Relaxed structures from a DFT study of interstitial H in amorphous In-Ga-Zn oxide (In:Ga:Zn = 2:2:1)

They can include metastable forms and reference structures, such as a clean host or a free molecule. Learned potentials proposed many of the starting structures, and made any amorphous part.

A periodic cell (Ga28HIn28O98Zn14, charge +1), relaxed in r2SCAN:
169
Lattice="13.0333 0 0 0 13.0333 0 0 0 13.0333" pbc="T T T"
O 0.617 0.295 0.074
Zn 0.691 2.278 0.071
O 11.275 2.538 0.126
In 7.135 2.668 0.343
O 1.749 6.337 0.259
O 8.12 11.362 0.296
O 10.458 5.544 0.435
In 11.758 12.337 0.426
Ga 4.56 0.101 0.509
O 2.4 3.327 0.5
O 5.427 9.78 0.533
Zn 3.394 10.249 0.749
O 6.4 0.804 0.841
Zn 12.841 9.375 1.176
In 8.528 5.884 1.389
Ga 6.798 10.818 1.461
O 3.351 1.082 1.628
Ga 3.086 6.347 1.557
O 11.903 7.694 1.638
O 4.163 4.872 1.84
In 5.669 8.08 1.825
O 12.896 11.162 1.806
O 10.638 0.377 1.902
Ga 11.371 2.122 1.943
O 7.514 3.977 1.916
O 3.6 8.055 1.852
Ga 3.445 2.995 2.008
O 5.349 11.916 2.004
In 1.458 0.184 2.064
O 0.189 2.06 2.142
O 7.454 9.214 2.228
O 2.627 11.254 2.306
O 6.616 6.369 2.481
Ga 5.821 4.669 2.709
O 5.26 2.631 2.782
O 12.667 5.062 2.788
O 10.313 3.294 2.856
Ga 0.199 6.919 2.926
O 1.008 8.862 2.858
In 6.279 0.602 2.973
O 1.982 6.32 3.076
O 9.653 6.29 3.051
O 8.014 11.65 3.114
Ga 9.398 12.89 3.224
Ga 10.935 4.978 3.317
Zn 10.648 7.92 3.348
Ga 1.073 10.695 3.31
O 8.189 1.242 3.362
Zn 8.476 3.096 3.441
O 2.634 3.278 3.703
Zn 2.804 8.394 3.694
O 4.879 9.298 3.725
Zn 0.511 3.488 3.813
O 10.059 9.639 3.841
Ga 8.249 9.91 3.767
In 4.131 11.248 3.811
O 0.775 12.488 3.93
O 12.23 7.426 4.426
O 5.183 4.684 4.511
Zn 4.375 2.716 4.592
O 5.247 12.813 4.576
In 2.873 5.258 4.666
O 10.493 12.609 4.714
Zn 12.413 0.348 4.841
O 2.324 10.342 4.822
O 12.483 2.273 4.928
O 7.954 3.912 5.112
Zn 11.007 10.663 5.139
O 10.868 4.945 5.188
O 3.469 7.255 5.228
In 5.657 8.119 5.196
O 7.389 9.431 5.315
O 0.795 4.881 5.443
Ga 6.507 4.825 5.825
Ga 9.474 4.243 6.083
In 12.309 6.247 6.083
O 6.73 6.623 6.067
O 4.976 2.124 6.237
O 12.649 10.245 6.217
In 5.816 0.266 6.541
Ga 1.467 10.557 6.473
O 3.118 4.506 6.593
Ga 12.012 2.43 6.681
O 7.825 0.75 6.751
In 9.782 13.011 6.823
O 11.834 0.545 6.921
O 9.829 10.89 6.86
O 10.255 2.899 7.142
O 4.249 12.028 7.098
O 10.087 8.232 7.191
O 5.094 8.444 7.178
In 8.278 9.389 7.197
Ga 1.372 4.613 7.255
In 2.936 7.578 7.255
O 1.399 12.151 7.41
O 8.815 5.205 7.49
O 5.941 4.578 7.599
O 1.055 6.536 7.575
O 2.522 9.57 7.659
In 4.05 3.128 7.789
O 0.094 3.305 7.845
In 11.409 9.744 7.864
O 11.475 5.952 7.998
In 4.69 10.244 8.047
Ga 2.915 12.923 8.07
O 2.591 1.665 8.207
Ga 9.649 6.73 8.187
In 6.102 6.771 8.166
O 6.856 10.52 8.296
Zn 12.813 12.624 8.336
Ga 7.758 1.2 8.608
O 7.937 7.714 8.678
O 5.998 0.673 8.773
O 4.055 6.639 8.779
O 9.381 0.439 8.91
In 9.762 3.945 8.995
O 2.109 4.351 9.045
O 7.902 2.937 9.267
Ga 6.459 4.036 9.325
O 11.71 11.316 9.252
O 12.185 8.651 9.434
In 12.793 6.703 9.476
In 1.124 2.569 9.596
O 4.887 3.201 9.671
O 3.492 12.371 9.786
O 0.143 0.719 9.93
Ga 2.963 5.74 9.884
O 9.689 5.911 9.921
O 4.571 9.705 10.028
Ga 7.279 10.47 10.083
Zn 10.153 12.189 10.084
O 6.459 5.694 10.204
Ga 5.18 13.006 10.289
O 1.674 6.978 10.419
O 9.099 10.609 10.354
H 12.394 0.645 10.524
Zn 2.853 10.267 10.549
O 10.682 3.095 10.613
O 1.199 11.066 10.797
In 8.332 7.093 10.921
In 12.449 10.069 10.917
O 6.527 11.929 10.959
O 2.26 1.852 11.205
O 7.194 8.927 11.223
In 4.035 2.859 11.546
O 3.384 4.916 11.464
O 12.186 6.268 11.479
In 1.975 12.86 11.469
O 10.978 0.13 11.594
O 0.426 3.75 11.719
O 4.934 0.994 11.814
Ga 10.213 1.755 11.812
In 5.13 8.746 11.761
In 11.452 4.412 12.053
Ga 5.937 5.555 12.073
Ga 1.634 7.781 12.087
O 8.431 1.594 12.181
O 2.97 9.038 12.207
O 9.77 7.998 12.312
In 9.215 9.949 12.343
Ga 1.819 4.708 12.445
O 0.044 8.621 12.413
Zn 7.501 12.909 12.357
O 5.708 3.784 12.459
O 7.691 5.918 12.557
O 11.213 10.556 12.561
O 3.446 11.924 12.695
O 5.065 6.962 12.796
Ga 11.338 7.164 12.917

A periodic cell (Ga28HIn28O98Zn14, charge +1), relaxed in HSE06:
169
Lattice="13.0333 0 0 0 13.0333 0 0 0 13.0333" pbc="T T T"
O 0.608 0.319 0.1
Zn 0.589 2.314 0.132
O 11.312 2.552 0.141
O 1.771 6.322 0.227
In 7.111 2.642 0.315
O 8.107 11.313 0.305
O 10.459 5.535 0.406
In 11.77 12.327 0.436
Ga 4.56 0.127 0.502
O 5.426 9.755 0.539
O 2.221 3.379 0.617
Zn 3.43 10.294 0.743
O 6.386 0.796 0.846
Zn 12.893 9.349 1.182
In 8.533 5.819 1.365
Ga 6.789 10.793 1.482
O 3.325 1.101 1.595
Ga 3.058 6.277 1.563
O 11.922 7.678 1.626
O 4.162 4.814 1.791
In 5.686 8.018 1.771
O 12.894 11.144 1.799
O 10.613 0.36 1.89
O 7.507 3.922 1.892
O 3.652 7.943 1.877
Ga 11.336 2.104 1.96
Ga 3.397 2.996 2.009
O 5.346 11.91 2.004
In 1.449 0.201 2.072
O 0.137 2.023 2.205
O 7.4 9.191 2.273
O 2.632 11.273 2.301
O 6.625 6.306 2.397
Ga 5.811 4.628 2.674
O 5.239 2.6 2.788
O 12.643 5.047 2.808
O 10.291 3.28 2.871
Ga 0.187 6.892 2.928
O 1.035 8.864 2.862
In 6.256 0.596 2.976
O 9.653 6.272 3.009
O 1.96 6.284 3.074
O 8.026 11.616 3.105
Ga 9.386 12.869 3.227
Ga 10.916 4.963 3.331
Zn 10.647 7.899 3.339
Ga 1.084 10.705 3.302
O 8.165 1.207 3.377
Zn 8.452 3.062 3.449
O 2.625 3.288 3.716
Zn 2.825 8.378 3.676
O 4.819 9.302 3.749
Zn 0.498 3.475 3.825
Ga 8.237 9.891 3.783
In 4.117 11.251 3.818
O 10.038 9.602 3.866
O 0.755 12.496 3.906
O 12.233 7.417 4.422
O 5.188 4.682 4.476
Zn 4.369 2.729 4.591
O 5.253 12.787 4.581
In 2.845 5.261 4.681
O 10.489 12.6 4.713
Zn 12.405 0.368 4.838
O 2.307 10.393 4.823
O 12.477 2.284 4.972
O 7.963 3.927 5.109
Zn 10.992 10.648 5.148
O 10.848 4.973 5.194
O 3.442 7.242 5.245
In 5.634 8.163 5.208
O 7.376 9.447 5.337
O 0.785 4.892 5.465
Ga 6.508 4.858 5.78
O 6.706 6.651 6.028
Ga 9.472 4.255 6.095
In 12.312 6.247 6.078
O 4.959 2.098 6.232
O 12.644 10.248 6.234
In 5.813 0.258 6.541
Ga 1.462 10.567 6.476
O 3.103 4.471 6.575
O 7.824 0.723 6.745
Ga 12.011 2.432 6.72
In 9.779 12.992 6.824
O 11.812 0.553 6.94
O 9.829 10.892 6.869
O 4.265 12.028 7.138
O 10.268 2.942 7.171
O 10.078 8.274 7.236
O 5.085 8.448 7.185
In 8.274 9.4 7.206
Ga 1.372 4.615 7.268
In 2.93 7.581 7.264
O 1.406 12.149 7.432
O 8.822 5.222 7.495
O 5.948 4.607 7.55
O 1.074 6.531 7.593
O 2.532 9.567 7.63
In 4.031 3.107 7.76
O 0.101 3.31 7.871
In 11.416 9.765 7.881
O 11.494 6.019 7.989
In 6.103 6.777 8.139
In 4.684 10.235 8.062
Ga 2.918 12.918 8.092
O 2.591 1.658 8.228
Ga 9.653 6.745 8.181
O 6.853 10.505 8.307
Zn 12.82 12.648 8.348
Ga 7.764 1.19 8.593
O 7.924 7.711 8.661
O 6.016 0.654 8.775
O 4.06 6.641 8.775
O 9.377 0.424 8.896
In 9.74 3.959 9.008
O 2.141 4.343 9.034
O 7.901 2.934 9.228
Ga 6.477 4.052 9.253
O 11.727 11.326 9.262
O 12.24 8.691 9.431
In 12.807 6.743 9.475
In 1.138 2.594 9.619
O 4.917 3.203 9.599
O 3.496 12.398 9.812
O 0.154 0.752 9.946
Ga 2.972 5.737 9.881
O 9.691 5.926 9.906
O 4.582 9.744 10.046
Ga 7.283 10.476 10.087
Zn 10.175 12.206 10.093
O 6.48 5.682 10.166
Ga 5.197 12.998 10.29
O 1.686 6.964 10.428
O 9.095 10.639 10.368
H 12.41 0.67 10.537
O 10.625 3.12 10.645
Zn 2.9 10.36 10.644
In 8.349 7.108 10.91
In 12.495 10.09 10.922
O 1.214 11.121 10.854
O 6.534 11.927 10.97
O 2.296 1.894 11.221
O 7.205 8.922 11.204
In 4.094 2.859 11.448
O 3.37 4.869 11.451
O 12.174 6.29 11.465
In 1.964 12.922 11.498
O 10.995 0.153 11.61
O 0.409 3.751 11.662
In 5.15 8.754 11.748
O 4.962 1.01 11.803
Ga 10.223 1.766 11.845
In 11.458 4.431 12.024
Ga 5.988 5.548 12.029
Ga 1.665 7.783 12.088
O 8.449 1.573 12.223
O 2.998 9.044 12.227
O 9.778 8.014 12.305
In 9.244 9.961 12.328
O 5.732 3.781 12.409
Ga 1.807 4.677 12.428
O 0.088 8.644 12.405
Zn 7.514 12.881 12.384
O 7.732 5.904 12.522
O 11.225 10.58 12.527
O 5.121 6.962 12.73
O 3.457 11.955 12.675
Ga 11.328 7.159 12.916

A periodic cell (Ga28HIn28O98Zn14, charge -1), relaxed in r2SCAN:
169
Lattice="13.0333 0 0 0 13.0333 0 0 0 13.0333" pbc="T T T"
O 0.547 0.296 0.076
Zn 0.713 2.288 0.124
O 11.144 2.535 0.163
O 1.794 6.35 0.282
O 8.118 11.365 0.272
Ga 4.538 0.055 0.414
In 7.126 2.661 0.376
O 2.482 3.318 0.499
O 10.454 5.546 0.513
O 5.433 9.758 0.516
In 11.697 12.323 0.494
O 6.401 0.781 0.811
Zn 3.389 10.205 0.786
Zn 12.893 9.415 1.251
In 8.53 5.903 1.42
Ga 6.792 10.817 1.419
O 3.383 1.045 1.56
Ga 3.1 6.368 1.598
O 11.883 7.731 1.69
O 7.508 3.992 1.935
O 4.169 4.893 1.889
O 3.611 8.076 1.901
In 5.68 8.108 1.878
O 12.864 11.216 1.923
O 5.323 11.893 1.947
In 1.522 0.062 1.962
O 10.609 0.395 1.956
Ga 11.359 2.129 1.968
Ga 3.477 2.958 2.01
O 0.172 2.127 2.106
O 7.479 9.229 2.198
O 2.597 11.158 2.294
O 6.631 6.387 2.507
Ga 5.83 4.688 2.72
O 5.263 2.62 2.765
O 12.677 5.108 2.825
In 6.245 0.575 2.927
O 10.316 3.307 2.903
O 0.988 8.858 2.893
Ga 0.21 6.978 2.98
O 1.99 6.328 3.107
O 9.639 6.287 3.106
O 7.981 11.674 3.125
O 8.137 1.265 3.344
Ga 10.948 4.994 3.34
Ga 9.363 12.926 3.267
Zn 10.641 7.922 3.381
Zn 8.475 3.105 3.453
Ga 0.935 10.737 3.545
O 2.66 3.26 3.702
Zn 2.788 8.441 3.728
O 5 9.314 3.723
Zn 0.515 3.447 3.783
O 10.007 9.633 3.819
Ga 8.21 9.926 3.765
In 4.101 11.233 3.785
O 1.066 12.679 3.9
O 5.213 4.668 4.521
O 12.218 7.439 4.491
O 5.222 12.808 4.543
Zn 4.387 2.699 4.59
In 2.889 5.247 4.663
O 10.467 12.652 4.73
O 2.459 10.265 4.824
Zn 12.593 0.239 4.896
O 12.51 2.212 4.903
Zn 11.011 10.688 5.04
O 7.977 3.902 5.138
O 10.896 4.933 5.219
O 3.505 7.246 5.236
In 5.67 8.127 5.237
O 12.914 10.704 5.182
O 7.416 9.432 5.347
O 0.824 4.875 5.444
Ga 6.526 4.811 5.841
Ga 9.504 4.218 6.101
In 12.337 6.227 6.121
O 6.744 6.608 6.088
O 5.087 2.143 6.209
Ga 1.411 10.482 6.41
In 5.829 0.236 6.508
Ga 12.036 2.381 6.646
O 3.153 4.483 6.591
O 7.856 0.658 6.736
In 9.846 12.966 6.818
O 11.894 0.499 6.926
O 9.977 10.829 6.853
O 10.283 2.859 7.14
O 4.281 11.994 7.082
O 10.092 8.187 7.21
O 5.128 8.412 7.229
H 0.069 9.375 7.199
In 8.33 9.385 7.22
Ga 1.401 4.588 7.253
In 2.946 7.556 7.264
O 1.368 12.064 7.372
O 8.846 5.168 7.517
O 5.962 4.565 7.619
O 1.075 6.501 7.608
O 2.588 9.554 7.595
In 4.108 3.095 7.771
O 0.112 3.284 7.792
In 11.471 9.64 7.935
O 11.492 5.927 8.037
Ga 2.889 12.846 8.013
O 2.664 1.613 8.077
In 4.667 10.216 8.08
In 6.117 6.746 8.198
Ga 9.655 6.699 8.225
O 6.881 10.492 8.289
Zn 12.837 12.624 8.425
Ga 7.789 1.148 8.58
O 6.012 0.678 8.734
O 7.957 7.678 8.711
O 4.05 6.627 8.816
O 9.414 0.394 8.894
In 9.798 3.899 9.008
O 2.126 4.285 9.037
O 7.926 2.897 9.222
Ga 6.484 3.994 9.34
O 11.737 11.254 9.285
In 1.173 2.439 9.474
In 12.735 6.693 9.56
O 4.904 3.17 9.68
O 11.874 8.544 9.677
O 3.495 12.379 9.748
O 0.292 0.659 9.905
Ga 2.925 5.706 9.878
O 9.699 5.866 9.953
O 4.71 9.817 10.107
Ga 7.247 10.453 10.095
Zn 10.2 12.162 10.096
O 6.473 5.652 10.22
Ga 5.183 13.022 10.246
O 9.083 10.589 10.344
O 1.636 6.944 10.438
O 10.692 3.075 10.643
O 1.24 10.98 10.848
Zn 3.079 10.534 10.863
O 6.554 11.968 10.927
In 8.374 7.082 10.958
In 12.481 10.036 10.98
O 2.258 1.905 11.211
O 7.219 8.895 11.24
In 1.726 12.931 11.332
O 3.376 4.921 11.463
In 4.027 2.858 11.566
O 12.164 6.253 11.566
O 4.939 0.983 11.783
Ga 10.182 1.723 11.816
In 5.165 8.677 11.767
O 10.651 13.022 11.789
O 0.395 3.778 11.893
O 8.362 1.67 12.11
In 11.426 4.389 12.126
Ga 5.953 5.529 12.087
Ga 1.667 7.783 12.097
O 3.037 8.992 12.228
In 9.251 9.961 12.331
Zn 7.557 12.932 12.322
O 9.746 7.985 12.402
O 5.689 3.773 12.497
Ga 1.836 4.711 12.491
O 0.102 8.621 12.496
O 7.709 5.883 12.57
O 11.254 10.495 12.646
O 3.367 11.889 12.603
O 5.083 6.923 12.834
Ga 11.335 7.169 12.991

A periodic cell (Ga28HIn28O98Zn14, charge -1), relaxed in HSE06:
169
Lattice="13.0333 0 0 0 13.0333 0 0 0 13.0333" pbc="T T T"
O 0.559 0.317 0.091
Zn 0.707 2.31 0.202
O 11.076 2.567 0.191
O 1.822 6.34 0.269
O 8.114 11.345 0.276
Ga 4.534 0.074 0.413
In 7.089 2.649 0.361
O 2.503 3.302 0.498
O 10.431 5.561 0.492
O 5.447 9.742 0.524
In 11.713 12.34 0.498
O 6.374 0.781 0.818
Zn 3.419 10.217 0.777
Zn 12.918 9.404 1.247
In 8.524 5.868 1.409
Ga 6.804 10.803 1.438
O 3.372 1.029 1.574
Ga 3.096 6.349 1.607
O 11.888 7.73 1.678
In 1.545 -0.001 1.944
O 7.491 3.965 1.919
O 4.169 4.879 1.883
O 3.637 8.038 1.915
In 5.688 8.094 1.874
O 12.897 11.216 1.894
O 10.614 0.389 1.965
Ga 11.325 2.14 1.978
Ga 3.473 2.946 2.019
O 5.34 11.882 1.956
O 0.128 2.148 2.13
O 7.464 9.22 2.228
O 2.621 11.143 2.299
O 6.635 6.368 2.457
Ga 5.825 4.685 2.706
O 5.25 2.599 2.77
O 12.654 5.115 2.836
In 6.23 0.57 2.932
O 10.299 3.31 2.936
O 0.993 8.853 2.898
Ga 0.2 6.973 2.983
O 1.978 6.32 3.103
O 9.632 6.281 3.083
O 8.001 11.653 3.123
O 8.122 1.243 3.337
Ga 9.361 12.915 3.268
Ga 10.932 4.997 3.365
Zn 10.639 7.911 3.373
Zn 8.453 3.086 3.46
Ga 0.94 10.725 3.551
O 2.657 3.276 3.7
Zn 2.798 8.434 3.724
O 4.995 9.293 3.734
Zn 0.499 3.449 3.782
O 10.005 9.615 3.839
Ga 8.215 9.916 3.781
In 4.124 11.214 3.779
O 1.037 12.668 3.874
O 5.231 4.665 4.506
O 12.214 7.43 4.491
O 5.245 12.772 4.548
Zn 4.384 2.723 4.594
In 2.865 5.253 4.666
O 10.468 12.644 4.729
O 2.477 10.28 4.813
Zn 12.572 0.273 4.859
O 12.494 2.228 4.923
Zn 11.022 10.677 5.049
O 7.991 3.911 5.147
O 10.886 4.965 5.236
O 3.493 7.234 5.246
O 12.934 10.663 5.183
In 5.665 8.142 5.256
O 0.819 4.889 5.447
O 7.416 9.433 5.362
Ga 6.535 4.822 5.827
Ga 9.51 4.228 6.117
In 12.348 6.236 6.125
O 6.725 6.616 6.082
O 5.09 2.12 6.199
Ga 1.431 10.491 6.393
In 5.832 0.227 6.507
O 3.143 4.434 6.558
O 7.859 0.632 6.73
Ga 12.028 2.377 6.665
In 9.844 12.94 6.819
O 11.875 0.502 6.927
O 9.981 10.825 6.857
O 4.306 11.98 7.109
O 10.297 2.896 7.171
Ga 1.406 4.588 7.245
O 5.122 8.412 7.235
H 0.034 9.354 7.202
In 8.324 9.391 7.229
In 2.938 7.559 7.262
O 10.072 8.217 7.254
O 1.383 12.058 7.371
O 8.851 5.176 7.527
O 5.964 4.569 7.598
O 1.094 6.495 7.602
O 2.585 9.549 7.573
In 4.119 3.084 7.744
O 0.13 3.275 7.782
O 2.69 1.597 8.044
O 11.507 5.985 8.035
In 11.47 9.645 7.957
Ga 2.904 12.831 8.016
In 4.671 10.203 8.096
In 6.109 6.742 8.191
Ga 9.647 6.709 8.227
O 6.885 10.476 8.306
Zn 12.841 12.619 8.412
Ga 7.796 1.144 8.564
O 6.029 0.662 8.734
O 7.935 7.671 8.707
O 4.04 6.614 8.792
O 9.411 0.383 8.879
In 9.772 3.912 9.03
O 2.133 4.278 9.018
O 7.919 2.894 9.202
Ga 6.479 3.992 9.314
O 11.744 11.258 9.293
In 1.217 2.416 9.417
O 4.907 3.158 9.644
In 12.725 6.718 9.574
O 11.899 8.57 9.697
O 3.496 12.397 9.757
O 0.316 0.668 9.877
Ga 2.911 5.705 9.86
O 9.69 5.886 9.946
O 4.679 9.809 10.108
Ga 7.258 10.462 10.105
Zn 10.223 12.189 10.108
O 6.472 5.637 10.198
Ga 5.185 13.03 10.245
O 1.628 6.938 10.438
O 9.081 10.628 10.371
O 10.646 3.103 10.673
Zn 3.077 10.563 10.891
O 1.24 11.021 10.885
O 6.535 11.961 10.935
In 8.382 7.104 10.956
In 12.505 10.052 10.989
O 2.271 1.927 11.17
O 7.214 8.898 11.22
In 1.714 12.971 11.331
O 3.356 4.903 11.437
In 4.037 2.866 11.527
O 12.146 6.253 11.562
O 10.671 0.025 11.802
O 4.935 0.997 11.778
Ga 10.153 1.743 11.841
In 5.171 8.691 11.764
O 0.375 3.783 11.979
O 8.339 1.656 12.127
In 11.422 4.394 12.143
Ga 5.975 5.536 12.061
Ga 1.684 7.779 12.096
O 3.046 8.995 12.234
In 9.282 9.987 12.331
Zn 7.538 12.914 12.335
O 9.757 8.017 12.378
O 5.697 3.78 12.461
Ga 1.849 4.693 12.496
O 0.129 8.631 12.488
O 7.719 5.905 12.555
O 11.271 10.529 12.633
O 3.369 11.909 12.613
O 5.096 6.927 12.786
Ga 11.32 7.17 12.985

A periodic cell (Ga28In28O98Zn14), relaxed in r2SCAN:
168
Lattice="13.0333 0 0 0 13.0333 0 0 0 13.0333" pbc="T T T"
O 0.531 0.261 0.106
Zn 0.622 2.284 0.145
O 11.318 2.547 0.172
O 1.796 6.328 0.214
O 8.149 11.342 0.19
Ga 4.566 0.074 0.412
In 7.112 2.678 0.389
O 10.446 5.521 0.473
O 5.449 9.773 0.474
In 11.687 12.272 0.532
O 2.243 3.385 0.643
Zn 3.398 10.23 0.737
O 6.441 0.78 0.816
Zn 12.968 9.373 1.26
In 8.516 5.883 1.412
Ga 6.83 10.808 1.363
O 3.36 1.059 1.522
Ga 3.065 6.309 1.563
O 11.909 7.708 1.661
O 4.166 4.851 1.826
O 3.589 8.022 1.81
In 5.664 8.092 1.804
O 5.355 11.892 1.916
In 1.495 0.059 2.013
O 10.603 0.394 1.959
Ga 11.372 2.113 2.001
Ga 3.431 2.961 1.991
O 7.507 3.983 1.955
O 12.799 11.141 1.97
O 7.487 9.207 2.141
O 0.174 2.037 2.191
O 2.581 11.175 2.25
O 6.605 6.379 2.474
O 5.257 2.607 2.742
Ga 5.813 4.674 2.697
O 12.661 5.064 2.817
In 6.283 0.568 2.924
O 10.299 3.299 2.881
O 1.001 8.838 2.929
Ga 0.205 6.924 2.971
O 1.978 6.286 3.077
O 9.647 6.291 3.07
O 8.027 11.644 3.051
Ga 10.931 4.981 3.342
Ga 9.395 12.89 3.287
O 8.164 1.225 3.428
Zn 10.653 7.923 3.356
Zn 8.469 3.073 3.459
O 4.924 9.268 3.633
Ga 0.894 10.674 3.601
O 2.66 3.249 3.714
Zn 2.821 8.433 3.652
Ga 8.239 9.899 3.695
In 4.129 11.236 3.706
Zn 0.515 3.433 3.791
O 10.022 9.601 3.916
O 0.943 12.584 3.94
O 5.202 4.678 4.499
O 12.208 7.399 4.462
O 5.26 12.779 4.522
Zn 4.407 2.686 4.556
In 2.87 5.231 4.659
O 10.51 12.588 4.745
O 2.516 10.331 4.788
Zn 12.498 0.293 4.864
O 12.48 2.241 4.935
O 7.968 3.904 5.126
O 10.865 4.938 5.215
O 3.47 7.247 5.201
In 5.595 8.092 5.157
O 7.322 9.421 5.215
Zn 11.052 10.583 5.213
O 12.97 10.456 5.379
O 0.811 4.861 5.454
Ga 6.529 4.842 5.804
Ga 9.489 4.197 6.101
In 12.321 6.218 6.112
O 6.738 6.645 6.052
O 5.04 2.124 6.195
Ga 1.553 10.609 6.374
In 5.836 0.236 6.487
O 3.148 4.557 6.612
O 7.863 0.705 6.709
Ga 12.046 2.39 6.692
In 9.832 12.989 6.805
O 11.882 0.51 6.95
O 9.844 10.851 6.873
In 8.164 9.288 7.068
O 4.253 12.023 7.065
O 10.28 2.862 7.157
In 2.913 7.556 7.232
O 5.086 8.438 7.162
Ga 1.388 4.598 7.269
O 10.018 8.246 7.286
O 1.406 12.128 7.398
O 8.818 5.155 7.508
O 5.954 4.595 7.576
O 1.041 6.523 7.596
O 2.513 9.55 7.584
In 4.087 3.116 7.742
O 0.091 3.318 7.844
O 11.459 5.973 8.025
In 4.635 10.235 8.036
Ga 2.922 12.923 8.052
O 2.644 1.674 8.159
Ga 9.606 6.686 8.203
In 6.061 6.758 8.16
O 6.862 10.5 8.188
Zn 12.88 12.688 8.444
In 10.736 9.818 8.505
Ga 7.792 1.172 8.556
O 6.022 0.693 8.692
O 7.883 7.673 8.682
O 4.033 6.681 8.813
O 9.397 0.387 8.888
In 9.812 3.903 9.012
O 2.137 4.316 9.041
O 7.944 2.909 9.215
Ga 6.521 4.027 9.277
O 11.769 11.38 9.384
In 12.751 6.747 9.515
In 1.135 2.536 9.602
O 4.952 3.188 9.617
O 12.039 8.664 9.599
O 3.575 12.403 9.747
Ga 2.945 5.722 9.886
O 9.682 5.878 9.935
O 0.304 0.714 9.957
Ga 7.29 10.448 9.973
O 4.826 9.885 10.067
O 9.219 10.489 10.095
O 6.472 5.66 10.202
Zn 10.238 12.308 10.172
Ga 5.276 13.001 10.222
O 1.65 6.957 10.418
O 10.697 3.087 10.66
Zn 3.178 10.602 10.846
O 1.343 11.049 10.757
O 6.739 12.008 10.823
In 8.337 7.046 10.955
In 12.629 10.089 10.998
O 7.306 8.958 11.202
O 2.313 1.925 11.29
In 1.754 12.968 11.371
In 4.115 2.822 11.463
O 3.407 4.884 11.453
O 12.163 6.319 11.538
O 0.421 3.762 11.707
In 5.222 8.711 11.715
O 5.043 0.962 11.761
O 10.586 0.021 11.884
Ga 10.219 1.782 11.891
In 11.479 4.426 12.079
Ga 5.94 5.511 12.06
Ga 1.736 7.794 12.074
O 8.404 1.733 12.161
O 3.1 9.021 12.156
In 9.265 9.951 12.211
Zn 7.628 12.971 12.319
Ga 1.838 4.67 12.439
O 9.738 7.977 12.361
O 5.671 3.765 12.501
O 0.218 8.695 12.495
O 11.251 10.511 12.544
O 7.705 5.834 12.56
O 3.416 11.91 12.574
O 5.132 6.957 12.762
Ga 11.298 7.152 12.99
